Relaxed structures: Pbca PdSe2(001) on Fm-3m PbS(100)

1 cell of PdSe2(001) on 2 of PbS(100), with [010] along [001]; the film is strained by +2.9% and +0.7% in the plane and −3.6% along its normal. The learned potential PET-MAD placed the film on the substrate, for up to three pairs of terminations. DFT then relaxed up to 6 Å on each side of the interface, with the rest of the substrate held and the rest of the film rigid, and the same atoms of each slab alone.

The interface (16 Pb, 12 Pd, 16 S and 24 Se atoms), relaxed in r2SCAN+rVV10:
68
Lattice="4.2033 4.2033 0 -4.2033 4.2033 0 0 0 57.6" pbc="T T F"
S 0.006 0.008 6.901
Pb -2.097 2.104 6.855
S 0.006 4.211 6.901
Pb -2.097 6.307 6.855
S -2.096 2.099 9.632
S -2.096 6.302 9.632
Pb -4.201 4.201 9.676
Pb 0.003 4.201 9.676
S 0 0 12.785
Pb -2.102 2.102 12.785
Pb 2.102 2.102 12.785
S 0 4.203 12.785
Pb 0 0 15.757
S -2.102 2.102 15.757
S 2.102 2.102 15.757
Pb 0 4.203 15.757
S 0 0 18.729
Pb -2.102 2.102 18.729
Pb 2.102 2.102 18.729
S 0 4.203 18.729
Pb 0 0 21.702
S -2.102 2.102 21.702
S 2.102 2.102 21.702
Pb 0 4.203 21.702
S -0.005 4.19 24.745
S 4.186 4.203 24.731
Pb -2.101 6.29 24.764
Pb 2.084 6.308 24.767
Pb 0.002 0.036 27.569
Pb 0.03 4.211 27.586
S -2.115 6.23 27.617
S 2.037 6.287 27.622
Se -3.723 3.845 30.74
Se -0.515 4.843 30.732
Pd 2.593 2.75 31.422
Pd -1.612 2.752 31.42
Se 0.502 1.647 32.062
Se 1.486 4.865 32.063
Se -1.619 3.716 34.444
Se -0.647 6.947 34.443
Pd 0.468 0.63 35.123
Pd 0.467 4.833 35.121
Se -1.643 1.745 35.802
Se 1.589 2.713 35.805
Se -3.749 3.85 38.175
Se -0.517 4.817 38.169
Pd -1.637 2.734 38.855
Pd 2.566 2.733 38.854
Se 0.471 1.62 39.537
Se 1.446 4.852 39.538
Se -1.627 3.718 41.907
Se -0.651 6.953 41.904
Pd 0.468 0.63 42.588
Pd 0.467 4.833 42.586
Se -1.643 1.745 43.267
Se 1.589 2.713 43.27
Se -3.749 3.85 45.64
Se -0.517 4.817 45.634
Pd -1.637 2.734 46.32
Pd 2.566 2.733 46.319
Se 0.473 1.61 46.981
Se 1.442 4.843 46.98
Se -1.65 3.677 49.36
Se -0.684 6.918 49.361
Pd 0.43 0.623 49.973
Pd 0.462 4.79 49.973
Se -1.68 1.717 50.719
Se 1.559 2.684 50.719

The strained slab of Pbca PdSe2(001) alone (12 Pd and 24 Se atoms), relaxed in r2SCAN+rVV10:
36
Lattice="4.2033 4.2033 0 -4.2033 4.2033 0 0 0 33.6" pbc="T T F"
Se -3.78 3.799 6.803
Se -0.565 4.787 6.804
Pd -1.674 2.721 7.549
Pd 2.56 2.691 7.549
Se 0.452 1.581 8.15
Se 1.42 4.816 8.151
Se -1.634 3.71 10.527
Se -0.662 6.942 10.527
Pd 0.454 0.625 11.203
Pd 0.454 4.828 11.201
Se -1.657 1.74 11.882
Se 1.575 2.709 11.885
Se -0.531 4.813 14.249
Se -3.763 3.845 14.255
Pd -1.651 2.73 14.935
Pd 2.552 2.728 14.934
Se 0.458 1.616 15.617
Se 1.432 4.848 15.618
Se -1.64 3.713 17.987
Se -0.664 6.948 17.983
Pd 0.454 0.625 18.668
Pd 0.454 4.828 18.666
Se -1.657 1.74 19.347
Se 1.575 2.709 19.35
Se -3.763 3.845 21.72
Se -0.531 4.813 21.714
Pd -1.651 2.73 22.4
Pd 2.552 2.728 22.399
Se 0.46 1.605 23.061
Se 1.428 4.838 23.059
Se -1.664 3.672 25.44
Se -0.697 6.913 25.44
Pd 0.416 0.619 26.053
Pd 0.448 4.786 26.053
Se -1.694 1.712 26.799
Se 1.545 2.679 26.799
